Relaxed point defects in CuMg14AlO16 (Pmmm)

Each is one defect in a periodic cell, named by the atoms that it adds and removes. Nearby atoms may have rearranged, and its site needn't be the most stable one. Unless it was free, the lattice is the bulk crystal's, which may come from another functional.

O in place of one Cu atom (Al4Cu3Mg56O65, charge -2, atomic moments summing to 0.9 μB), loosely relaxed in r2SCAN:
128
Lattice="8.3523 8.4042 0 8.3523 -8.4042 0 8.3523 0 -8.4683" pbc="T T T"
Mg 23.069 -0.004 -6.68
Mg 20.909 2.053 -6.45
Mg 16.72 6.385 -6.508
Mg 16.717 -6.354 -6.439
O 14.646 -6.285 -6.351
Mg 14.627 -4.191 -6.357
Mg 12.537 -2.075 -6.382
Mg 16.711 -2.085 -6.382
Mg 20.907 -2.063 -6.409
Mg 10.426 0.001 -6.428
Mg 14.615 -0.001 -6.381
Mg 18.787 -0.002 -6.357
Mg 12.533 2.08 -6.392
Mg 16.712 2.074 -6.375
Mg 10.451 4.197 -6.364
Mg 14.638 4.193 -6.361
Mg 18.801 4.207 -6.378
O 14.631 6.289 -6.357
O 12.542 -4.181 -6.286
O 16.718 -4.186 -6.295
O 10.465 -2.086 -6.337
O 14.628 -2.081 -6.343
O 18.8 -2.093 -6.347
O 10.454 2.095 -6.343
O 14.623 2.079 -6.346
O 18.794 2.08 -6.34
O 12.54 4.197 -6.297
O 16.716 4.163 -6.289
O 16.713 -0.003 -6.053
O 8.394 0.014 -6.037
O 12.544 0.003 -6.047
O 20.887 -0.008 -6.043
Mg 14.63 -6.317 -4.27
Al 8.322 -0.003 -4.25
O 14.637 0 -4.253
Mg 14.635 6.318 -4.274
O 12.546 -6.405 -4.241
Mg 10.452 -6.314 -4.235
Mg 8.368 -4.198 -4.243
O 10.457 -4.203 -4.235
Mg 12.545 -4.203 -4.239
O 14.633 -4.201 -4.234
Mg 10.448 -2.092 -4.249
Mg 14.635 -2.086 -4.197
O 8.361 -1.995 -4.234
O 12.547 -1.998 -4.232
O 16.714 -1.994 -4.238
Al 4.203 0.003 -4.247
O 6.285 0 -4.219
O 10.463 -0.001 -4.23
Al 12.556 0.003 -4.224
Al 16.675 -0.003 -4.221
O 18.815 -0.001 -4.241
O 8.361 1.996 -4.231
O 12.546 2 -4.231
O 16.713 1.996 -4.241
Mg 10.452 2.091 -4.235
Mg 14.63 2.087 -4.202
Mg 8.368 4.206 -4.227
O 10.456 4.202 -4.236
Mg 12.545 4.201 -4.233
O 14.633 4.203 -4.237
Mg 10.447 6.312 -4.222
O 12.547 6.406 -4.24
O 4.192 0.002 -2.424
O 8.361 -0.005 -2.418
O 12.535 -0.008 -2.428
O 16.747 0.013 -2.434
O 8.366 -4.187 -2.176
O 12.54 -4.207 -2.175
O 8.363 4.162 -2.181
O 12.542 4.223 -2.185
O 10.454 -6.308 -2.127
Mg 6.274 -4.19 -2.114
Mg 10.451 -4.206 -2.107
Mg 4.185 -2.075 -2.089
O 6.276 -2.079 -2.128
Mg 8.36 -2.085 -2.09
O 10.448 -2.092 -2.124
Mg 12.556 -2.063 -2.063
O 14.631 -2.113 -2.114
Mg 6.263 0.001 -2.09
Mg 10.435 -0.001 -2.115
Mg 4.181 2.08 -2.08
O 6.27 2.081 -2.126
Mg 8.359 2.073 -2.096
O 10.441 2.082 -2.13
O 14.646 2.122 -2.121
Mg 6.285 4.195 -2.111
Mg 10.448 4.208 -2.093
O 10.464 6.32 -2.134
Mg 8.364 -6.354 -2.033
Mg 2.074 0.003 -2.043
Mg 12.556 2.054 -2.021
Mg 8.368 6.387 -1.962
Mg 14.716 0 -1.792
Mg 6.268 -6.229 -0.002
O 8.358 -6.145 -0.001
Mg 4.166 -4.151 -0.001
O 6.273 -4.162 -0.002
Mg 8.365 -4.197 -0.001
O 10.45 -4.198 -0.002
O 12.553 -2.256 -0.002
O 4.193 -2.205 -0.002
O 8.354 -2.214 -0.002
Mg 2.096 -2.06 -0.001
Mg 6.263 -2.081 -0.001
Mg 10.436 -2.113 -0.002
O 15.693 -0.472 -0.002
O 2.158 -0.001 -0.002
Cu 4.161 0.008 -0.002
O 6.22 -0.001 -0.002
Cu 8.247 -0.013 -0.002
O 10.273 -0.023 -0.002
Cu 12.123 -0.001 -0.002
O 13.888 0.383 -0.001
Mg 2.056 2.039 -0.001
Mg 6.256 2.078 -0.002
Mg 10.443 2.11 -0.001
O 4.184 2.227 -0.001
O 8.354 2.175 -0.001
O 12.451 2.363 -0.001
Mg 8.385 4.131 -0.001
Mg 4.183 4.19 -0.002
O 6.28 4.166 -0.002
O 10.46 4.183 -0.002
O 8.501 5.999 -0.001
Mg 6.338 6.249 -0.001

O in place of one Mg atom (Al4Cu4Mg55O65, charge -2), loosely relaxed in r2SCAN:
128
Lattice="8.3523 8.4042 0 8.3523 -8.4042 0 8.3523 0 -8.4683" pbc="T T T"
O 14.614 4.197 -8.466
O 18.796 4.197 -8.464
Cu 8.352 0.033 -8.43
Cu 16.705 -0.032 -8.427
O 16.705 2.137 -8.43
Mg 16.704 4.183 -8.364
O 16.705 -4.198 -6.468
O 14.622 -6.326 -6.363
O 10.44 -2.095 -6.364
Mg 12.545 -2.093 -6.397
O 14.62 -2.086 -6.365
Mg 16.704 -2.139 -6.358
O 18.788 -2.086 -6.365
Mg 20.865 -2.094 -6.396
Mg 10.44 0.004 -6.403
Mg 14.618 -0.004 -6.41
Mg 18.79 -0.004 -6.406
Mg 22.969 0.001 -6.402
O 10.435 2.08 -6.364
Mg 12.517 2.091 -6.4
O 14.609 2.098 -6.358
Mg 16.705 2.083 -6.397
O 18.801 2.098 -6.356
Mg 20.892 2.09 -6.4
Mg 14.597 4.2 -6.389
Mg 18.813 4.201 -6.387
O 14.618 6.307 -6.363
Mg 16.705 6.324 -6.412
Mg 16.705 -6.247 -6.334
O 12.51 -4.202 -6.341
Mg 14.669 -4.205 -6.314
Mg 18.741 -4.203 -6.314
O 12.547 4.202 -6.34
O 16.705 4.201 -6.309
O 8.352 -0.043 -6.104
O 12.528 -0.002 -6.087
O 20.882 -0.002 -6.088
O 16.704 0.073 -6.124
O 12.518 -6.427 -4.254
O 10.436 -4.2 -4.251
Mg 12.499 -4.202 -4.253
O 14.432 -4.226 -4.274
Mg 10.452 -2.097 -4.254
O 8.353 -2.02 -4.264
O 12.528 -1.98 -4.253
O 16.704 -1.754 -4.325
O 6.253 -0.026 -4.256
Al 8.354 -0.029 -4.265
O 10.452 -0.027 -4.256
Al 12.547 -0.003 -4.255
O 14.596 0.032 -4.256
O 18.822 0.031 -4.255
Al 20.857 -0.005 -4.255
Al 16.694 0.051 -4.28
O 12.538 1.976 -4.254
O 16.703 2.02 -4.259
Mg 14.602 2.104 -4.253
Mg 18.804 2.102 -4.252
O 10.625 4.178 -4.272
Mg 12.56 4.206 -4.254
O 14.625 4.204 -4.251
Mg 16.707 4.207 -4.251
Mg 14.606 6.308 -4.254
O 12.531 6.423 -4.252
Mg 14.672 -6.248 -4.249
Mg 14.72 -2.197 -4.237
Mg 18.687 -2.197 -4.236
O 8.353 1.82 -4.238
Mg 10.385 2.157 -4.248
O 8.348 4.765 -2.953
O 8.353 -0.086 -2.418
O 4.174 -0.005 -2.421
O 12.532 -0.004 -2.422
O 16.704 0.082 -2.426
O 8.351 -4.199 -2.188
O 12.525 -4.204 -2.169
Mg 14.705 -4.205 -2.217
Mg 10.358 4.199 -2.212
O 12.532 4.2 -2.169
Mg 8.353 -6.304 -2.086
O 10.447 -6.302 -2.141
Mg 6.252 -4.201 -2.105
Mg 10.452 -4.202 -2.105
Mg 4.157 -2.095 -2.102
O 6.256 -2.104 -2.143
Mg 8.353 -2.097 -2.091
O 10.449 -2.105 -2.144
Mg 12.548 -2.095 -2.103
O 14.609 -2.049 -2.119
Mg 16.704 -1.909 -2.095
Mg 2.106 0.022 -2.1
Mg 6.24 -0.026 -2.097
Mg 10.466 -0.028 -2.096
Mg 14.597 0.023 -2.097
Mg 8.353 1.908 -2.121
O 6.257 2.044 -2.144
O 10.45 2.041 -2.143
Mg 4.193 2.091 -2.105
Mg 12.514 2.09 -2.104
O 14.612 2.104 -2.142
O 10.447 6.353 -2.12
O 8.357 3.806 -1.795
O 8.352 -6.204 -0.032
O 6.256 -4.201 -0.029
Mg 8.352 -4.198 -0.006
O 10.448 -4.201 -0.029
Mg 12.535 -4.206 -0.021
O 4.175 -2.21 -0.015
O 8.352 -2.185 -0.037
O 12.53 -2.211 -0.015
Mg 6.261 -2.089 -0.006
Mg 10.444 -2.089 -0.005
Mg 14.613 -2.09 -0.025
O 2.084 0.002 -0.016
Cu 4.162 -0.001 -0.012
O 6.233 -0.01 -0.021
O 10.472 -0.011 -0.02
Cu 12.542 -0.003 -0.007
O 14.62 0.002 -0.016
Mg 2.082 2.091 -0.004
Mg 6.266 2.075 -0.03
Mg 10.439 2.074 -0.027
Mg 14.622 2.09 -0.004
O 4.173 2.203 -0.018
O 12.531 2.203 -0.017
Mg 12.522 4.199 -0.021
O 8.353 6.186 -0.026
Mg 10.444 6.315 -0.026

O in place of one Mg atom (Al4Cu4Mg55O65, charge -4), loosely relaxed in r2SCAN:
128
Lattice="8.3523 8.4042 0 8.3523 -8.4042 0 8.3523 0 -8.4683" pbc="T T T"
Mg 14.647 -6.334 -8.467
Cu 20.906 0 -8.45
O 16.73 2.186 -8.463
O 18.8 -4.221 -8.446
O 20.893 -2.237 -8.428
Cu 8.355 -0.029 -8.442
Cu 12.544 -0.047 -8.366
O 22.95 0.029 -8.429
Mg 10.453 2.053 -8.449
O 12.55 2.112 -8.378
O 14.628 4.189 -8.421
O 16.752 6.194 -8.407
Mg 14.677 6.317 -8.436
O 16.73 -4.21 -6.495
Mg 12.547 -2.125 -6.451
O 14.627 -6.387 -6.406
Mg 10.476 -4.21 -6.38
Mg 8.397 -2.095 -6.387
O 10.412 -2.135 -6.433
O 14.637 -2.094 -6.381
O 18.795 -2.098 -6.354
Mg 20.887 -2.115 -6.385
Mg 10.506 -0.016 -6.353
Mg 14.642 0.019 -6.425
Mg 18.795 -0.025 -6.399
Mg 20.914 2.05 -6.415
Mg 16.739 2.086 -6.406
O 18.82 2.066 -6.362
Mg 12.549 2.174 -6.387
Mg 14.657 4.2 -6.378
Mg 14.649 8.385 -6.387
Mg 16.707 -6.265 -6.326
Mg 14.709 -4.261 -6.326
O 12.541 -4.246 -6.347
Mg 18.732 -4.209 -6.315
Mg 16.705 -2.167 -6.346
O 10.431 2.105 -6.335
O 14.689 2.134 -6.339
O 12.562 4.21 -6.303
O 16.74 4.187 -6.295
O 14.643 6.295 -6.327
O 12.618 0.262 -6.219
O 8.354 -0.05 -6.081
O 16.727 0.03 -6.09
O 20.89 -0.047 -6.088
O 12.241 -1.515 -4.706
O 14.692 -4.462 -4.401
O 12.53 -6.506 -4.268
Mg 14.668 -2.251 -4.26
O 16.705 -1.86 -4.252
O 18.848 -0.031 -4.257
Al 12.632 0.105 -4.338
O 14.646 0.061 -4.263
O 16.736 2.006 -4.252
Mg 14.667 2.129 -4.252
Mg 12.614 -4.399 -4.22
O 10.476 -4.25 -4.24
Mg 8.413 -4.208 -4.238
Mg 18.727 -2.177 -4.246
Mg 6.297 -2.104 -4.234
Mg 10.527 -2.11 -4.236
O 8.393 -2.035 -4.235
O 6.233 -0.053 -4.245
Al 8.442 -0.002 -4.239
Al 16.667 -0.013 -4.249
O 10.317 0.084 -4.228
O 8.345 1.835 -4.239
O 12.572 2.037 -4.24
Mg 6.349 2.054 -4.241
Mg 18.818 2.054 -4.223
Mg 10.357 2.175 -4.243
O 10.588 4.202 -4.241
Mg 12.561 4.207 -4.233
O 14.659 4.208 -4.229
O 12.552 6.382 -4.242
Al 12.53 8.364 -4.249
O 13.247 -2.95 -3.297
O 12.554 0.068 -2.463
O 4.183 -0.069 -2.41
O 8.353 -0.065 -2.392
O 16.744 0.051 -2.425
Mg 14.513 -4.119 -2.276
O 8.394 -4.218 -2.175
Mg 8.319 2.183 -2.167
Mg 10.374 4.195 -2.174
O 12.565 4.197 -2.164
O 10.419 -6.406 -2.125
Mg 8.392 -6.338 -2.078
Mg 10.538 -4.251 -2.088
Mg 6.295 -4.208 -2.099
Mg 4.182 -2.107 -2.09
O 6.29 -2.118 -2.132
Mg 8.402 -2.102 -2.09
O 10.481 -2.088 -2.118
Mg 6.304 -0.031 -2.08
Mg 10.449 0.018 -2.131
Mg 14.679 0.014 -2.06
O 6.282 2.002 -2.114
O 10.443 2.099 -2.134
Mg 12.539 2.095 -2.102
O 14.65 2.103 -2.137
Mg 8.367 6.252 -2.112
O 10.448 6.299 -2.132
Mg 10.424 8.367 -2.078
Mg 12.589 -1.926 -1.964
Mg 4.195 1.93 -2.001
O 8.346 4.205 -2.02
O 12.43 -4.607 -1.913
O 14.826 -1.908 -1.887
O 8.365 -6.231 -0.027
O 6.278 -4.218 -0.032
Mg 8.389 -4.221 -0.014
O 4.2 -2.229 -0.035
O 8.378 -2.205 -0.036
Mg 6.308 -2.097 -0.001
Mg 10.453 -2.114 -0.003
O 2.092 -0.024 -0.004
O 6.314 -0.027 -0.019
Cu 8.398 0.005 -0.045
O 10.494 -0.011 -0.022
Mg 6.284 2.082 -0.023
Mg 10.445 2.08 -0.032
O 12.541 2.201 -0.032
Mg 4.193 4.139 -0.007
Mg 8.347 4.198 -0.028
O 10.47 4.18 -0.014
Mg 12.544 4.182 -0.016
Mg 10.432 6.306 -0.008

O in place of one Al atom (Al3Cu4Mg56O65, charge -3), loosely relaxed in r2SCAN:
128
Lattice="8.3523 8.4042 0 8.3523 -8.4042 0 8.3523 0 -8.4683" pbc="T T T"
O 18.797 -4.201 -8.45
O 16.704 -2.206 -8.458
O 14.552 0 -8.45
O 18.856 0 -8.451
O 16.704 2.207 -8.457
O 14.611 4.2 -8.45
O 18.797 4.201 -8.45
Mg 14.637 -6.342 -8.439
Mg 12.528 -4.201 -8.446
O 14.611 -4.2 -8.45
Mg 16.704 -4.2 -8.45
O 12.517 -2.218 -8.448
O 20.891 -2.219 -8.448
Mg 10.418 -2.061 -8.439
Cu 12.515 0 -8.449
Cu 20.893 0 -8.449
Mg 10.419 2.061 -8.439
O 12.518 2.219 -8.448
O 20.891 2.22 -8.448
Mg 12.528 4.202 -8.446
Mg 16.704 4.201 -8.449
Mg 14.638 6.343 -8.439
O 8.355 0.011 -7.038
Mg 12.516 -2.066 -6.364
Mg 16.703 -2.077 -6.407
Mg 20.891 -2.066 -6.364
Mg 14.62 -0.001 -6.402
Mg 18.788 0 -6.403
Mg 12.518 2.066 -6.365
Mg 16.705 2.077 -6.407
Mg 20.893 2.066 -6.364
O 14.629 -6.331 -6.318
Mg 10.427 -4.191 -6.343
O 12.528 -4.202 -6.296
Mg 14.629 -4.214 -6.343
O 16.705 -4.16 -6.314
O 10.428 -2.074 -6.318
O 14.621 -2.086 -6.34
O 18.785 -2.085 -6.34
Mg 6.4 -0.002 -6.263
Mg 10.304 0 -6.259
O 10.431 2.075 -6.318
O 14.623 2.083 -6.339
O 18.788 2.084 -6.339
Mg 10.428 4.192 -6.343
O 12.529 4.202 -6.296
Mg 14.63 4.212 -6.342
O 16.705 4.158 -6.313
O 14.626 6.328 -6.318
Mg 8.351 -1.976 -6.244
Mg 8.354 1.979 -6.246
O 12.585 0.001 -6.061
O 16.704 0.001 -6.062
O 20.823 0.001 -6.06
O 8.349 -0.017 -5.287
O 12.498 -6.386 -4.221
Mg 10.45 -6.3 -4.23
O 10.464 -4.24 -4.225
Mg 12.528 -4.202 -4.221
O 14.593 -4.164 -4.225
Mg 16.704 -4.152 -4.223
O 8.352 -2.337 -4.167
Mg 14.606 -2.104 -4.23
Mg 6.36 -2.024 -4.201
Mg 10.344 -2.024 -4.201
O 12.558 -2.018 -4.222
O 16.704 -1.979 -4.221
Al 4.193 0.001 -4.219
O 5.989 0.001 -4.178
O 10.714 0 -4.178
Al 12.511 0.001 -4.22
O 14.665 0 -4.222
Al 16.704 -0.001 -4.232
O 18.739 0 -4.222
Mg 6.359 2.024 -4.201
Mg 10.345 2.025 -4.201
O 12.559 2.019 -4.221
O 16.704 1.978 -4.22
Mg 14.606 2.103 -4.23
O 8.352 2.335 -4.171
O 10.463 4.24 -4.225
Mg 12.528 4.203 -4.221
O 14.592 4.164 -4.224
Mg 16.704 4.15 -4.223
Mg 10.45 6.3 -4.231
O 12.497 6.387 -4.221
O 4.109 -0.001 -2.377
O 12.594 -0.001 -2.377
O 16.704 -0.002 -2.382
O 8.352 -0.001 -2.158
Mg 8.351 -6.27 -2.076
O 10.431 -6.311 -2.121
Mg 6.268 -4.192 -2.097
O 8.351 -4.234 -2.12
Mg 10.435 -4.193 -2.097
O 12.528 -4.203 -2.14
Mg 4.174 -2.078 -2.07
O 6.246 -2.096 -2.1
O 10.46 -2.097 -2.1
Mg 12.531 -2.078 -2.07
O 14.625 -2.091 -2.121
Mg 8.353 -2.038 -2.146
Mg 2.121 0.001 -2.09
Mg 6.324 0.001 -2.126
Mg 10.38 0.001 -2.126
Mg 14.583 0.001 -2.089
Mg 8.351 2.036 -2.148
Mg 4.172 2.077 -2.071
O 6.244 2.099 -2.1
O 10.458 2.099 -2.1
Mg 12.529 2.077 -2.071
O 14.623 2.093 -2.121
Mg 6.268 4.194 -2.097
O 8.352 4.234 -2.121
Mg 10.435 4.194 -2.097
O 12.528 4.202 -2.14
Mg 8.353 6.271 -2.075
O 10.433 6.313 -2.121
Cu 16.706 0.005 -0.372
O 2.145 0 -0.056
Cu 8.352 0 -0.088
O 14.558 0 -0.054
O 8.352 -6.176 -0.03
Mg 6.264 -2.068 -0.002
Mg 10.44 -2.068 -0.002
Mg 6.265 2.068 -0.002
Mg 10.439 2.068 -0.002
O 8.352 6.178 -0.028

O in place of one Al atom (Al3Cu4Mg56O65, charge -5), loosely relaxed in r2SCAN:
128
Lattice="8.3523 8.4042 0 8.3523 -8.4042 0 8.3523 0 -8.4683" pbc="T T T"
O 16.708 -2.208 -8.456
O 20.865 -2.235 -8.454
Mg 14.621 -2.112 -8.456
Mg 18.786 -2.082 -8.466
Mg 14.623 2.108 -8.458
Mg 18.789 2.077 -8.467
O 16.71 2.204 -8.456
O 20.867 2.232 -8.454
O 14.609 4.195 -8.451
Mg 14.628 -6.298 -8.446
Mg 12.521 -4.211 -8.444
O 14.609 -4.198 -8.449
Mg 16.701 -4.196 -8.411
O 18.787 -4.19 -8.447
O 12.54 -2.281 -8.441
Mg 10.407 -2.008 -8.409
O 14.678 -0.001 -8.392
O 18.851 -0.002 -8.448
Mg 10.41 2.006 -8.412
O 12.543 2.278 -8.441
Mg 12.521 4.208 -8.445
Mg 16.701 4.193 -8.412
O 18.787 4.185 -8.446
Mg 14.627 6.296 -8.45
O 8.912 -0.001 -7.171
Mg 22.781 -0.002 -6.52
O 14.544 -6.315 -6.37
Mg 12.557 -2.119 -6.378
Mg 16.693 -2.074 -6.398
Mg 10.652 -0.002 -6.446
Mg 14.632 -0.001 -6.372
Mg 18.767 -0.002 -6.392
Mg 12.556 2.116 -6.378
Mg 16.693 2.071 -6.398
O 14.543 6.313 -6.373
Mg 14.646 -4.264 -6.308
Mg 10.398 -4.168 -6.337
O 12.522 -4.219 -6.276
O 16.698 -4.1 -6.299
O 10.508 -2.106 -6.313
O 14.624 -2.086 -6.331
O 18.761 -2.077 -6.34
Mg 20.845 -2.097 -6.321
Mg 8.358 -1.613 -6.265
Mg 8.358 1.612 -6.266
O 10.508 2.102 -6.314
O 14.623 2.084 -6.33
O 18.761 2.073 -6.34
Mg 20.846 2.093 -6.32
O 16.698 4.096 -6.3
Mg 10.399 4.165 -6.337
O 12.522 4.216 -6.277
Mg 14.646 4.262 -6.31
O 12.641 -0.001 -6.035
O 16.686 0 -6.041
O 20.783 -0.001 -6.011
O 7.513 -0.001 -5.3
Mg 6.597 -1.612 -4.321
O 10.677 0 -4.252
Mg 6.607 1.586 -4.32
O 12.378 -6.384 -4.207
Mg 12.546 -4.28 -4.213
O 10.451 -4.236 -4.215
Mg 16.677 -4.208 -4.246
O 14.6 -4.13 -4.22
O 8.434 -2.279 -4.203
Mg 10.397 -2.051 -4.242
Mg 14.603 -2.113 -4.221
O 12.558 -2.007 -4.211
O 16.683 -1.97 -4.202
Al 12.5 -0.001 -4.22
O 14.661 -0.003 -4.205
Al 16.69 0 -4.208
O 18.677 -0.001 -4.214
O 12.557 2.008 -4.21
O 16.681 1.971 -4.201
Mg 10.397 2.051 -4.242
Mg 14.601 2.108 -4.22
Mg 18.741 2.118 -4.201
O 8.433 2.28 -4.203
O 14.599 4.13 -4.22
O 10.45 4.233 -4.216
Mg 16.679 4.207 -4.247
Mg 12.543 4.277 -4.213
Mg 10.39 6.283 -4.201
O 12.378 6.378 -4.207
Al 20.729 -0.004 -4.137
O 5.713 -0.007 -3.819
O 12.56 -0.001 -2.389
O 16.644 -0.004 -2.368
O 3.9 -0.001 -2.317
O 8.353 -0.002 -2.17
Mg 10.366 0 -2.171
O 10.375 -6.292 -2.094
O 8.34 -4.206 -2.135
Mg 10.423 -4.205 -2.088
O 12.52 -4.21 -2.147
Mg 6.261 -4.143 -2.128
O 6.269 -2.085 -2.068
O 10.463 -2.092 -2.106
Mg 12.525 -2.101 -2.076
O 14.603 -2.097 -2.111
Mg 4.161 -2.041 -2.073
Mg 8.361 -2.048 -2.147
Mg 14.563 -0.002 -2.076
Mg 4.161 2.037 -2.074
Mg 8.361 2.045 -2.146
O 6.27 2.082 -2.072
O 10.462 2.091 -2.106
Mg 12.522 2.099 -2.076
O 14.6 2.096 -2.11
Mg 6.262 4.142 -2.131
O 8.34 4.203 -2.135
Mg 10.423 4.204 -2.088
O 12.52 4.206 -2.147
O 10.376 6.291 -2.092
Mg 8.323 -6.244 -2.043
Mg 2.03 -0.001 -1.99
Mg 6.334 -0.002 -1.995
Mg 8.324 6.243 -2.042
Cu 16.719 0.003 -0.45
O 2.543 -0.002 -0.05
Cu 4.437 -0.001 -0.094
Cu 8.425 -0.003 -0.088
O 8.319 -6.132 -0.007
Cu 12.488 -0.001 -0.048
O 14.493 0 -0.049
O 8.317 6.128 -0.007

O in place of one Al atom (Al3Cu4Mg56O65, charge -4, atomic moments summing to 0.9 μB), loosely relaxed in r2SCAN:
128
Lattice="8.3523 8.4042 0 8.3523 -8.4042 0 8.3523 0 -8.4683" pbc="T T T"
O 16.704 -2.202 -8.459
Mg 14.61 -2.074 -8.467
Mg 18.797 2.074 -8.467
O 16.704 2.203 -8.458
Mg 14.645 -6.361 -8.433
Mg 12.528 -4.202 -8.44
O 14.613 -4.196 -8.45
Mg 16.705 -4.19 -8.443
O 18.796 -4.196 -8.45
O 12.521 -2.248 -8.448
O 20.888 -2.248 -8.448
Mg 10.41 -2.043 -8.433
Cu 12.568 0 -8.439
O 14.56 0 -8.448
O 18.848 0 -8.448
Cu 20.84 0 -8.438
Mg 10.411 2.043 -8.433
O 12.521 2.249 -8.448
O 20.887 2.248 -8.448
Mg 12.529 4.202 -8.44
O 14.614 4.196 -8.45
Mg 16.705 4.191 -8.443
O 18.795 4.196 -8.45
Mg 14.645 6.361 -8.433
O 8.354 0.01 -7.16
Mg 12.514 -2.056 -6.369
Mg 16.706 -2.075 -6.407
Mg 20.899 -2.056 -6.369
Mg 14.62 0 -6.396
Mg 18.788 -0.001 -6.397
Mg 12.51 2.057 -6.37
Mg 16.703 2.075 -6.407
Mg 20.895 2.056 -6.369
O 14.624 -6.323 -6.313
Mg 10.422 -4.188 -6.343
O 12.528 -4.202 -6.287
Mg 14.634 -4.216 -6.343
O 16.705 -4.138 -6.31
O 10.432 -2.081 -6.313
O 14.625 -2.081 -6.338
O 18.786 -2.083 -6.339
Mg 8.355 -1.903 -6.255
Mg 6.47 0.002 -6.275
Mg 10.235 -0.002 -6.274
Mg 8.349 1.906 -6.254
O 10.427 2.078 -6.312
O 14.622 2.082 -6.339
O 18.783 2.08 -6.339
O 16.704 4.137 -6.31
Mg 10.423 4.186 -6.343
O 12.528 4.202 -6.287
Mg 14.634 4.218 -6.342
O 14.629 6.326 -6.313
O 16.704 0.001 -6.059
O 12.604 0.001 -6.043
O 20.804 0 -6.044
O 8.349 -0.014 -5.2
O 12.497 -6.381 -4.22
Mg 10.452 -6.303 -4.229
O 10.463 -4.245 -4.224
Mg 12.528 -4.202 -4.221
O 14.593 -4.161 -4.223
Mg 16.704 -4.148 -4.231
O 8.352 -2.353 -4.161
Mg 14.604 -2.102 -4.229
Mg 6.373 -2.01 -4.206
Mg 10.332 -2.011 -4.207
O 12.559 -2.024 -4.22
O 16.704 -1.982 -4.223
Al 4.194 0 -4.22
O 5.982 0.001 -4.175
O 10.722 0.001 -4.175
Al 12.511 -0.001 -4.219
O 14.676 0 -4.22
Al 16.705 0 -4.232
O 18.732 0 -4.22
Mg 6.37 2.012 -4.207
Mg 10.335 2.013 -4.205
O 12.559 2.023 -4.221
O 16.704 1.982 -4.221
Mg 14.604 2.101 -4.228
O 8.352 2.349 -4.166
Mg 16.704 4.147 -4.231
O 10.463 4.244 -4.224
Mg 12.528 4.202 -4.221
O 14.592 4.159 -4.223
Mg 10.451 6.302 -4.229
O 12.497 6.381 -4.221
O 4.107 0 -2.389
O 12.596 -0.001 -2.387
O 16.704 -0.003 -2.407
O 8.352 -0.001 -2.151
Mg 8.353 -6.262 -2.065
O 10.433 -6.309 -2.123
Mg 6.268 -4.193 -2.095
O 8.352 -4.23 -2.125
Mg 10.435 -4.192 -2.095
O 12.528 -4.202 -2.145
Mg 4.172 -2.075 -2.064
O 6.245 -2.095 -2.099
O 10.458 -2.095 -2.099
Mg 12.531 -2.076 -2.064
O 14.623 -2.094 -2.123
Mg 8.351 -2.038 -2.148
Mg 2.132 0 -2.07
Mg 6.323 0 -2.129
Mg 10.381 0.001 -2.129
Mg 14.572 0 -2.07
Mg 8.354 2.036 -2.15
Mg 4.173 2.076 -2.064
O 6.247 2.096 -2.1
O 10.46 2.097 -2.099
Mg 12.533 2.076 -2.064
O 14.625 2.095 -2.123
Mg 6.268 4.193 -2.095
O 8.351 4.229 -2.126
Mg 10.435 4.194 -2.095
O 12.528 4.202 -2.145
Mg 8.351 6.263 -2.064
O 10.432 6.31 -2.123
Cu 16.705 0.007 -0.498
Cu 8.352 0 -0.083
O 8.352 -6.133 -0.033
Mg 10.445 -2.074 0.001
O 2.249 0 -0.043
O 14.455 0 -0.042
Mg 6.259 2.074 0
O 8.352 6.135 -0.03
